Relaxed structures from a DFT study of these cases:
- N on O's site with added F near the interface of amorphous Al2O3 on amorphous InGaZnO4
- N on O's site near the interface of amorphous Al2O3 on amorphous InGaZnO4

They can include metastable forms and reference structures, such as a clean host or a free molecule. Learned potentials proposed many of the starting structures, and made any amorphous part.

A periodic cell (Al52Ga20In20NO157Zn20, charge +3), relaxed in r2SCAN:
270
Lattice="11 0 0 0 11 0 0 0 25.6374" pbc="T T T"
O 7.576 9.488 0.237
Ga 8.301 3.752 0.296
O 0.273 9.923 0.268
In 2.594 3.959 0.508
Zn 6.945 0.255 0.7
Zn 3.549 0.531 0.684
O 5.696 7.196 0.658
Ga 5.706 5.313 1.069
O 8.982 5.324 1.085
In 3.581 7.519 1.105
In 9.407 9.089 1.064
O 5.862 3.248 1.172
In 10.958 6.151 1.162
O 1.397 7.725 1.157
O 3.855 5.382 1.379
O 9.103 2.687 1.612
Zn 0.01 2.907 1.647
O 3.104 2.197 1.657
O 3.326 9.836 1.652
O 0.423 0.982 1.763
Zn 1.45 9.637 1.868
O 0.932 4.497 2.191
O 5.819 0.298 2.384
O 8.774 10.624 2.465
Ga 5.752 2.135 2.56
O 9.617 7.546 2.558
O 6.4 5.587 2.87
Zn 8.441 5.815 2.924
Ga 10.352 0.319 3.078
O 4.29 7.719 3.122
Ga 2.819 2.028 3.445
Zn 8.825 2.896 3.494
O 0.363 9.736 3.519
In 4.253 9.904 3.538
O 7.117 2.154 3.82
O 1.021 6.737 3.756
O 4.564 2.731 3.886
Zn 4.923 4.746 3.9
Ga 1.313 4.895 3.982
Ga 10.691 7.99 4.007
In 7.356 10.946 4.112
O 9.345 4.566 4.248
O 2.911 0.406 4.276
Zn 2.846 7.146 4.276
In 6.04 7.354 4.292
O 1.612 3.027 4.355
O 10.07 1.469 4.49
O 6.001 9.422 4.532
O 3.175 5.215 4.606
Zn 1.559 10.189 5.033
O 7.909 6.923 5.063
O 2.924 8.848 5.164
Ga 5.721 2.479 5.444
O 6.127 4.305 5.517
O 8.701 10.059 5.507
Zn 0.088 2.946 5.611
O 10.634 8.143 5.823
O 6.599 0.964 5.921
O 0.809 4.898 5.923
In 8.286 5.001 5.952
O 5.044 6.853 6.124
In 2.752 4.056 6.39
In 9.752 0.536 6.467
O 4.147 2.377 6.585
In 8.634 8.247 6.636
Zn 0.261 6.526 6.748
O 0.81 10.736 6.757
Zn 2.721 0.926 6.988
O 9.685 2.635 7.01
In 3.825 8.267 6.953
O 1.472 2.502 7.129
Zn 5.659 5.375 7.247
O 4.171 10.393 7.323
O 9.369 6.286 7.413
In 6.334 10.806 7.559
O 1.723 7.638 7.655
O 7.381 4.381 7.765
O 7.019 8.858 7.896
Ga 0.782 9.24 7.868
O 8.394 0.397 8.111
O 4 4.526 8.089
In 8.021 2.502 8.495
Ga 4.383 2.632 8.507
O 10.081 9.027 8.614
O 6.02 1.755 8.656
In 0.14 3.04 8.687
Zn 8.473 5.478 9.005
O 3.226 1.16 9.072
O 5.884 6.134 9.118
O 4.127 8.306 9.059
Ga 3.818 10.232 9.195
O 1.918 9.73 9.371
O 10.809 1.159 9.548
O 9.352 3.775 9.641
Zn 2.253 7.618 9.671
In 6.218 8.134 9.684
O 1.593 3.868 9.906
In 9.285 10.86 9.949
Zn 1.498 0.5 9.989
Ga 4.527 5.221 9.975
Ga 9.969 7.867 10.11
O 5.485 10.323 10.106
O 8.297 7.041 10.199
O 4.456 3.341 10.33
O 0.476 6.904 10.381
Zn 6.035 1.252 10.586
O 7.99 1.433 10.579
O 3.19 6.324 10.837
Ga 2.756 2.87 11.002
O 9.806 9.343 11.284
In 1.108 5.245 11.522
O 2.104 1.277 11.623
In 9.172 2.749 11.668
O 5.537 5.644 11.692
Zn 7.614 6.257 11.899
O 5.967 8.249 12.006
Ga 4.35 7.204 12.127
O 3.449 8.932 12.086
Zn 5.058 10.209 12.241
O 5.161 1.179 12.28
O 10.911 3.619 12.25
O 2.705 4.053 12.42
O 8.169 4.508 12.381
O 10.096 1.02 12.749
Zn 4.415 4.461 12.857
Ga 0.907 1.28 13.003
Ga 9.84 8.936 13.083
O 8.383 7.734 13.192
Ga 2.156 9.259 13.287
O 0.607 8.235 13.43
O 0.559 5.597 13.588
Ga 5.931 2.061 13.659
O 7.776 2.181 13.736
Ga 6.823 8.493 13.771
N 5.866 4.011 13.936
O 4.269 6.495 13.896
Al 0.062 3.977 14.044
O 6.291 10.205 14.017
O 1.562 10.825 13.964
Al 7.873 4.036 14.054
O 0.977 2.496 14.324
O 9.56 9.928 14.579
Al 0.688 6.919 14.661
In 9.309 1.057 14.773
O 9.465 3.734 14.84
Al 5.793 5.777 14.819
O 7.583 5.626 14.954
O 3.08 9.095 14.958
O 5.317 1.461 15.344
O 5.852 7.632 15.25
Al 3.8 7.555 15.42
O 2.225 6.594 15.52
Al 6.212 10.927 15.644
O 10.29 7.221 15.675
Al 2.045 10.412 15.71
O 3.033 3.424 15.763
Al 1.349 2.474 16.077
O 0.627 4.261 16.061
Al 8.639 6.533 16.138
Al 9.904 8.977 16.055
O 7.827 0.372 16.202
Al 2.314 4.948 16.184
O 4.83 5.277 16.244
O 2.317 1.02 16.301
O 8.245 8.32 16.321
Al 4.463 2.652 16.382
O 0.54 9.65 16.365
O 10.522 1.868 16.475
Al 9.794 3.572 16.685
O 5.546 9.719 16.744
O 5.578 4.115 16.777
Al 6.592 8.179 16.949
O 7.933 2.91 17.198
O 9.017 5.147 17.179
O 3.963 7.666 17.278
O 6.938 6.413 17.425
Al 7.254 4.547 17.563
O 2.772 10.127 17.605
Al 7.863 1.228 17.767
O 4.277 1.931 17.942
O 2.457 5.215 17.899
Al 4.256 9.314 17.877
O 1.532 2.59 18.043
Al 1.01 9.563 18.093
Al 2.625 1.054 18.175
Al 2.781 6.858 18.388
O 10.298 3.493 18.513
O 1.4 7.914 18.533
O 6.469 0.544 18.63
O 10.227 9.099 18.566
O 9.309 0.826 18.725
Al 10.879 1.78 18.651
Al 1.132 4.275 18.734
O 6.762 8.537 18.716
O 0.918 0.209 18.8
O 0.116 5.724 18.958
Al 7.263 6.839 19.2
O 7.498 4.74 19.332
Al 9.438 5.027 19.258
Al 10.721 7.433 19.294
O 8.99 6.85 19.407
Al 5.123 1.52 19.489
O 4.56 9.338 19.645
Al 9.476 10.314 19.647
Al 6.394 9.99 19.811
O 3.338 0.87 19.892
O 3.495 6.726 19.979
O 0.471 1.918 20.432
O 1.9 4.224 20.387
O 5.981 6.399 20.355
O 5.999 2.802 20.461
O 8.003 10.204 20.524
Al 0.999 0.199 20.716
Al 6.186 4.625 20.785
Al 4.877 7.759 20.788
O 2.076 9.749 20.836
O 5.572 0.354 20.885
O 9.786 4.687 20.977
O 0.156 7.471 21.02
Al 3.771 10.463 20.974
Al 2.977 5.46 21.095
O 10.463 10.375 21.067
Al 1.31 2.971 21.517
O 6.226 8.788 21.463
O 4.407 4.57 21.65
Al 6.609 1.662 21.83
Al 1.695 8.193 21.808
Al 0.073 5.758 21.852
O 3.629 8.269 22.026
O 1.844 6.289 22.172
Al 7.611 9.627 22.153
O 8.274 2.338 22.261
O 7.202 4.859 22.307
Al 8.869 4.176 22.415
O 1.018 0.489 22.521
O 2.716 2.451 22.52
O 0.468 3.981 22.661
O 3.88 10.932 22.775
Al 4.163 3.371 22.933
Al 10.621 10.256 22.87
O 7.004 0.111 23.023
O 9.085 9.084 22.991
O 5.62 2.388 23.144
O 9.803 5.949 23.11
Al 2.483 0.852 23.324
O 0.789 8.882 23.289
O 5.038 6.459 23.587
Al 6.59 5.774 23.706
Al 4.157 7.927 23.661
Al 9.289 7.471 23.778
Al 5.364 10.845 23.762
Al 8.707 1.708 23.879
O 10.018 0.534 24.189
O 9.328 3.538 24.211
O 7.589 7.179 24.203
O 5.371 9.139 24.265
Al 0.114 3.937 24.353
O 4.077 3.495 24.699
O 2.838 8.059 24.792
O 2.148 0.519 24.978
Al 5.723 2.651 25.031
Al 1.054 8.414 25.032
O 6.706 4.623 25.095
O 7.515 1.96 25.197
O 1.016 5.155 25.226
O 10.28 7.674 25.244
Al 6.565 8.232 25.211
O 5.206 0.819 25.258
O 0.601 2.579 25.363
Al 0.448 0.749 25.519

A periodic cell (Al52Ga20In20NO157Zn20, charge +4, net moment 1 μB), relaxed in r2SCAN:
270
Lattice="11 0 0 0 11 0 0 0 25.6374" pbc="T T T"
O 7.542 9.466 0.244
Ga 8.297 3.74 0.281
O 0.258 9.903 0.257
In 2.596 3.912 0.518
Zn 6.943 0.248 0.702
Zn 3.55 0.474 0.675
O 5.669 7.181 0.671
In 9.388 9.071 1.018
Ga 5.692 5.294 1.065
O 8.989 5.28 1.145
In 3.564 7.489 1.127
O 5.826 3.234 1.159
In 10.95 6.119 1.165
O 1.38 7.698 1.179
O 3.838 5.352 1.403
O 9.097 2.624 1.562
Zn 10.986 2.894 1.631
O 3.152 2.133 1.73
O 3.284 9.838 1.72
O 0.442 0.97 1.761
Zn 1.413 9.621 1.847
O 0.951 4.438 2.243
O 5.75 0.261 2.394
O 8.73 10.619 2.42
Ga 5.564 2.104 2.511
O 9.62 7.532 2.53
O 6.394 5.594 2.872
Zn 8.395 5.887 2.915
Ga 10.299 0.339 3.026
O 4.292 7.725 3.156
Zn 8.663 2.942 3.365
Ga 2.781 2.001 3.51
O 0.309 9.736 3.48
In 4.241 9.906 3.567
O 7 2.159 3.733
O 1.029 6.713 3.808
O 4.511 2.75 3.922
Zn 4.947 4.747 3.911
Ga 1.393 4.886 3.993
Ga 10.678 7.97 3.972
In 7.352 10.959 4.074
O 9.342 4.462 4.342
Zn 2.858 7.144 4.323
In 6.019 7.389 4.344
O 9.967 1.51 4.409
O 2.901 0.418 4.474
O 1.601 2.979 4.515
O 3.192 5.205 4.622
O 5.973 9.477 4.625
O 7.957 6.971 4.946
Zn 1.453 10.055 5.014
O 2.939 8.857 5.207
Zn 10.7 3.253 5.329
Ga 5.851 2.501 5.392
O 6.181 4.333 5.51
O 8.727 10.073 5.466
O 10.688 8.172 5.782
O 6.851 1.053 5.927
In 8.187 5.105 5.944
O 0.837 4.844 6.011
O 5.118 6.895 6.219
In 2.744 3.851 6.306
In 9.779 0.594 6.381
O 4.328 2.254 6.521
Zn 2.958 0.771 6.56
In 8.68 8.295 6.589
Zn 0.324 6.551 6.72
O 0.797 10.788 6.688
O 9.951 2.633 7.047
In 3.84 8.284 7.006
O 9.395 6.361 7.34
Zn 5.65 5.372 7.39
O 4.242 10.402 7.448
In 6.432 10.816 7.477
O 2.113 2.29 7.684
O 1.717 7.719 7.657
O 7.441 4.459 7.825
O 7.023 8.838 7.848
O 3.976 4.457 7.875
Ga 0.808 9.355 7.857
O 8.495 0.476 8.096
Ga 4.284 2.486 8.462
In 8.1 2.571 8.46
O 6.07 1.722 8.615
In 0.406 3.152 8.63
O 10.088 9.162 8.58
Zn 8.681 5.508 8.967
O 4.063 8.291 9.156
O 1.906 9.856 9.335
O 5.516 6.007 9.365
Ga 3.915 10.17 9.356
O 9.549 3.862 9.574
O 1.734 4.504 9.58
In 6.221 7.953 9.594
O 3.651 1.006 9.682
Ga 3.834 5.097 9.658
Zn 2.138 7.746 9.665
O 10.923 1.412 9.764
In 9.442 0.007 9.909
Zn 1.648 0.678 9.967
O 8.288 7.082 10.108
Ga 9.888 8.045 10.07
O 4.365 3.391 10.187
O 5.707 10.095 10.252
Zn 6.263 1.024 10.43
O 0.403 7.133 10.413
O 8.106 1.554 10.565
O 3.083 6.312 10.946
In 1.001 5.367 11.303
O 9.722 9.468 11.287
Ga 3.672 2.196 11.386
In 9.354 2.909 11.542
O 2.058 1.469 11.695
Zn 7.79 6.39 11.91
Ga 4.131 7.488 11.935
O 3.451 9.283 11.882
O 5.968 7.665 12.022
O 5.184 1.236 12.129
Zn 5.132 10.239 12.241
O 10.981 3.896 12.27
O 8.173 4.588 12.273
O 10.088 1.266 12.844
O 3.758 3.638 12.832
Ga 0.934 1.264 13.099
N 5.1 3.743 13.141
Ga 9.862 8.996 13.079
O 8.386 7.807 13.172
O 5.454 4.943 13.437
O 0.602 8.224 13.355
Ga 2.288 9.157 13.356
Ga 5.915 2.057 13.632
O 1.191 5.542 13.625
O 3.357 7.273 13.569
Zn 3.219 5.325 13.711
Ga 6.703 8.291 13.754
O 7.65 2.461 13.892
O 6.228 10.094 13.898
O 1.508 10.746 13.946
Al 8.092 4.208 13.973
Al 0.273 4.045 14.076
O 1.224 2.6 14.267
Al 0.733 6.963 14.627
O 9.552 9.973 14.574
In 9.268 1.108 14.805
O 9.632 3.933 14.761
O 7.525 5.599 14.919
O 3.143 9.239 15.065
O 5.253 1.421 15.238
O 5.75 7.568 15.207
O 4.058 5.745 15.537
O 10.213 7.195 15.464
Al 3.66 7.553 15.474
Al 6.138 10.879 15.548
Al 5.833 5.686 15.679
Al 1.994 10.435 15.724
O 1.963 6.837 15.828
O 3.096 3.464 15.88
Al 8.662 6.485 16.031
Al 9.877 8.954 16.015
O 7.756 0.333 16.116
Al 1.454 2.542 16.076
O 0.723 4.312 16.061
O 2.303 1.029 16.299
O 10.58 1.921 16.316
Al 2.447 5.091 16.273
O 8.221 8.24 16.311
Al 4.594 2.726 16.388
O 0.502 9.629 16.375
O 5.858 4.017 16.464
Al 9.882 3.591 16.659
O 5.535 9.722 16.714
Al 6.543 8.195 16.919
O 8.954 5.122 17.121
O 8.127 2.78 17.17
O 6.68 6.335 17.273
O 3.974 7.696 17.352
Al 7.302 4.302 17.521
O 2.749 10.157 17.642
Al 7.892 1.127 17.73
O 4.346 1.94 17.913
Al 4.239 9.346 17.882
O 2.529 5.233 17.998
O 1.541 2.593 18.062
Al 0.988 9.569 18.109
Al 2.651 1.067 18.16
Al 2.765 6.911 18.44
O 10.321 3.492 18.488
O 6.497 0.495 18.617
O 1.387 7.95 18.616
O 10.198 9.079 18.56
O 9.348 0.782 18.68
Al 10.903 1.788 18.712
Al 1.153 4.303 18.739
O 6.733 8.466 18.68
O 0.905 0.212 18.829
O 0.097 5.734 18.886
Al 7.194 6.741 19.122
O 7.455 4.715 19.249
Al 9.441 5.028 19.228
O 8.93 6.813 19.305
Al 10.688 7.424 19.299
Al 5.154 1.496 19.475
O 4.569 9.343 19.65
Al 9.485 10.291 19.648
Al 6.397 9.939 19.808
O 3.378 0.879 19.867
O 3.474 6.747 20.032
O 5.957 6.363 20.337
O 1.863 4.243 20.416
O 0.457 1.912 20.468
O 6.011 2.789 20.454
O 8.007 10.164 20.507
Al 0.984 0.187 20.74
Al 6.152 4.603 20.792
Al 4.867 7.744 20.8
O 5.598 0.341 20.88
O 9.771 4.693 20.948
O 2.081 9.761 20.856
O 0.11 7.458 21.023
Al 3.776 10.469 20.965
Al 2.955 5.468 21.128
O 10.449 10.37 21.082
Al 1.292 2.98 21.534
O 6.232 8.761 21.459
O 4.389 4.553 21.656
Al 6.613 1.65 21.829
Al 0.061 5.772 21.841
Al 1.674 8.17 21.793
O 3.624 8.27 22.043
Al 7.612 9.61 22.146
O 1.828 6.284 22.212
O 8.276 2.334 22.265
O 7.193 4.844 22.299
Al 8.879 4.182 22.405
O 1.001 0.472 22.549
O 2.692 2.443 22.531
O 0.423 3.97 22.668
O 3.886 10.942 22.768
Al 4.147 3.35 22.932
Al 10.612 10.234 22.88
O 7.008 0.095 23.024
O 9.076 9.07 23.006
O 5.612 2.376 23.141
O 9.777 5.919 23.107
Al 2.478 0.835 23.326
O 0.781 8.861 23.293
O 5.03 6.445 23.608
Al 6.585 5.758 23.701
Al 4.136 7.91 23.67
Al 9.277 7.448 23.768
Al 5.364 10.828 23.756
Al 8.697 1.694 23.881
O 10.009 0.525 24.21
O 9.324 3.522 24.234
O 7.58 7.161 24.214
O 5.351 9.126 24.267
Al 0.108 3.923 24.361
O 4.062 3.465 24.705
O 2.833 8.049 24.825
O 2.151 0.5 24.986
Al 5.715 2.628 25.021
Al 1.044 8.384 25.024
O 6.708 4.618 25.104
O 7.493 1.943 25.19
O 10.274 7.64 25.24
Al 6.538 8.208 25.208
O 5.199 0.796 25.262
O 1.011 5.127 25.26
O 0.631 2.57 25.372
Al 0.446 0.734 25.505

A periodic cell (Al52Ga20In20NO157Zn20, charge +4, net moment 1 μB), relaxed in r2SCAN:
270
Lattice="11 0 0 0 11 0 0 0 25.6374" pbc="T T T"
O 7.554 9.484 0.247
Ga 8.313 3.75 0.283
O 0.279 9.92 0.265
In 2.609 3.918 0.537
O 5.672 7.183 0.645
Zn 6.961 0.266 0.726
Zn 3.566 0.481 0.694
In 9.403 9.095 1.02
Ga 5.712 5.301 1.058
O 9.011 5.289 1.134
In 3.578 7.5 1.129
O 5.836 3.245 1.165
In 10.971 6.136 1.179
O 1.404 7.713 1.177
O 3.861 5.352 1.434
O 9.105 2.631 1.561
Zn 10.989 2.909 1.647
O 3.289 9.857 1.744
O 0.457 0.986 1.778
O 3.18 2.141 1.758
Zn 1.42 9.63 1.867
O 0.974 4.441 2.248
O 5.749 0.282 2.394
O 8.737 10.643 2.417
Ga 5.544 2.118 2.518
O 9.629 7.552 2.515
O 6.412 5.606 2.855
Zn 8.424 5.887 2.913
Ga 10.306 0.355 3.039
O 4.3 7.734 3.147
Zn 8.653 2.951 3.362
Ga 2.766 2.009 3.534
O 0.314 9.754 3.494
In 4.243 9.913 3.596
O 6.989 2.187 3.741
Zn 4.906 4.777 3.832
O 1.015 6.732 3.776
O 4.495 2.764 3.947
Ga 1.39 4.905 4.002
Ga 10.664 7.985 3.973
In 7.344 10.988 4.07
O 9.331 4.481 4.322
Zn 2.844 7.168 4.287
In 6.062 7.401 4.298
O 9.959 1.531 4.414
O 2.909 0.435 4.522
O 1.607 2.994 4.549
O 3.192 5.239 4.618
O 6.001 9.475 4.59
O 8.011 6.993 4.912
Zn 1.446 10.024 5.052
O 2.949 8.843 5.229
Zn 10.69 3.279 5.312
Ga 5.813 2.538 5.384
O 6.169 4.364 5.468
O 8.703 10.123 5.494
O 10.705 8.221 5.784
O 6.686 1.027 5.897
In 8.192 5.135 5.937
O 0.812 4.888 5.969
O 5.265 6.967 6.216
In 9.778 0.632 6.4
In 2.717 3.95 6.36
Zn 2.921 0.805 6.553
O 4.325 2.465 6.637
In 8.677 8.319 6.576
Zn 0.334 6.584 6.719
O 0.83 10.837 6.721
O 9.901 2.692 7.025
In 3.833 8.181 7.024
Zn 5.549 5.281 7.191
O 9.413 6.378 7.322
O 4.203 10.383 7.455
In 6.41 10.805 7.474
O 1.707 7.729 7.687
O 2.136 2.365 7.76
O 7.344 4.568 7.829
O 3.7 5.178 7.792
O 7.079 8.874 7.913
Ga 0.823 9.386 7.878
O 8.439 0.572 8.076
Ga 4.158 2.232 8.536
In 7.941 2.637 8.52
In 0.27 3.058 8.636
O 10.093 9.215 8.585
O 5.989 1.665 8.689
Zn 8.755 5.535 8.931
O 4.189 8.187 9.174
Ga 3.917 10.082 9.348
O 1.932 9.765 9.392
Ga 3.151 4.958 9.509
O 9.426 3.836 9.616
O 1.329 4.602 9.559
O 3.603 0.882 9.741
O 10.956 1.315 9.746
Zn 2.077 7.721 9.69
In 6.321 8.113 9.724
O 5.735 5.879 9.809
In 9.385 0.025 9.876
O 3.952 3.391 10.032
Zn 1.656 0.593 10.074
O 8.299 7.128 10.091
Ga 9.875 8.112 10.08
O 5.664 10.095 10.328
Zn 6.263 0.987 10.518
O 0.337 7.161 10.492
O 8.088 1.541 10.597
O 6.529 4.043 10.574
N 6.419 5.242 10.713
O 2.968 6.273 10.857
O 9.687 9.514 11.311
In 0.727 5.382 11.434
Ga 3.647 2.294 11.51
In 9.231 2.926 11.635
O 2.082 1.429 11.77
Zn 7.839 6.423 11.918
Ga 4.027 7.426 11.893
O 3.337 9.204 11.929
O 5.86 7.745 12.03
O 5.126 1.228 12.117
O 0.088 3.606 12.248
Zn 5.001 10.248 12.288
O 8.641 4.813 12.485
O 9.991 1.252 12.942
O 4.225 3.462 12.946
Ga 0.86 1.317 13.093
Ga 9.783 9.022 13.094
O 8.3 7.857 13.195
Ga 2.124 9.236 13.322
O 0.534 8.222 13.386
O 3.468 6.927 13.535
Ga 5.571 2.314 13.584
O 0.905 5.527 13.596
O 7.303 2.745 13.694
Zn 3.633 5.031 13.713
Ga 6.6 8.315 13.75
O 6.131 10.107 13.912
Al 8.108 4.247 14.041
O 1.438 10.794 13.991
Al 0.21 3.966 14.086
O 1.205 2.563 14.339
Al 0.671 6.921 14.63
O 9.565 9.96 14.627
O 9.579 3.682 14.829
In 9.344 1.073 14.921
O 7.433 5.592 14.964
O 3.071 9.137 14.963
O 5.221 1.524 15.248
O 5.737 7.598 15.267
Al 3.673 7.473 15.388
O 4.155 5.666 15.55
O 10.184 7.154 15.535
Al 6.091 10.963 15.505
O 1.988 6.755 15.745
Al 2.014 10.399 15.739
O 3.099 3.456 15.887
Al 5.864 5.742 15.923
Al 9.905 8.921 16.04
O 7.723 0.37 16.095
Al 1.475 2.507 16.123
O 0.691 4.277 16.088
Al 8.595 6.504 16.124
O 2.337 0.997 16.322
Al 2.42 5.064 16.255
O 8.238 8.289 16.346
O 0.523 9.592 16.395
O 10.637 1.858 16.47
Al 4.597 2.752 16.464
Al 9.911 3.556 16.708
O 5.86 4.05 16.664
O 5.519 9.793 16.711
Al 6.57 8.306 16.928
O 8.93 5.071 17.115
O 8.165 2.708 17.214
O 6.768 6.44 17.327
O 3.983 7.671 17.32
Al 7.36 4.188 17.622
O 2.758 10.11 17.625
Al 7.889 1.067 17.758
Al 4.252 9.321 17.882
O 4.342 1.929 17.96
O 2.535 5.222 17.981
O 1.576 2.587 18.079
Al 1.01 9.543 18.128
Al 2.661 1.038 18.185
Al 2.798 6.889 18.441
O 10.333 3.48 18.526
O 1.413 7.917 18.615
O 10.231 9.058 18.595
O 6.493 0.484 18.651
O 9.356 0.728 18.685
Al 10.91 1.756 18.671
O 6.76 8.526 18.695
O 0.934 0.197 18.824
Al 1.171 4.286 18.755
O 0.11 5.715 18.896
Al 7.228 6.798 19.141
O 7.502 4.693 19.302
Al 9.464 5.017 19.277
O 8.958 6.809 19.311
Al 10.723 7.405 19.313
Al 5.146 1.481 19.515
O 4.576 9.324 19.656
Al 9.496 10.262 19.677
Al 6.401 9.953 19.845
O 3.379 0.837 19.893
O 3.503 6.73 20.036
O 5.986 6.368 20.326
O 1.883 4.241 20.427
O 0.473 1.907 20.453
O 6.021 2.783 20.467
O 8.017 10.17 20.539
Al 0.998 0.19 20.742
Al 6.175 4.603 20.803
Al 4.887 7.736 20.811
O 5.603 0.332 20.912
O 2.067 9.741 20.851
O 9.799 4.692 20.986
O 0.127 7.441 21.039
Al 3.768 10.418 20.997
Al 2.976 5.462 21.141
O 10.466 10.372 21.099
Al 1.303 2.969 21.536
O 6.251 8.754 21.47
O 4.414 4.552 21.66
Al 6.628 1.649 21.846
Al 1.677 8.17 21.805
Al 0.091 5.763 21.877
O 3.643 8.307 22.034
O 1.862 6.294 22.226
Al 7.624 9.611 22.174
O 8.287 2.338 22.277
O 7.211 4.854 22.308
Al 8.889 4.183 22.43
O 1.022 0.482 22.55
O 2.714 2.445 22.529
O 0.467 3.976 22.685
O 3.891 10.936 22.787
Al 4.162 3.354 22.941
Al 10.631 10.245 22.895
O 7.024 0.102 23.043
O 9.095 9.076 23.022
O 9.804 5.92 23.137
O 5.622 2.375 23.152
Al 2.493 0.846 23.337
O 0.798 8.87 23.302
O 5.045 6.466 23.56
Al 6.595 5.774 23.702
Al 4.154 7.931 23.666
Al 9.298 7.454 23.786
Al 5.375 10.845 23.77
Al 8.711 1.697 23.892
O 10.029 0.535 24.218
O 9.345 3.525 24.236
O 7.595 7.173 24.217
O 5.372 9.138 24.267
Al 0.128 3.938 24.375
O 4.074 3.48 24.712
O 2.854 8.062 24.823
O 2.169 0.522 24.999
Al 5.727 2.635 25.032
Al 1.064 8.399 25.035
O 6.719 4.628 25.1
O 7.505 1.956 25.195
O 10.295 7.657 25.25
Al 6.556 8.225 25.212
O 5.208 0.808 25.273
O 1.033 5.142 25.271
O 0.647 2.585 25.388
Al 0.465 0.75 25.524
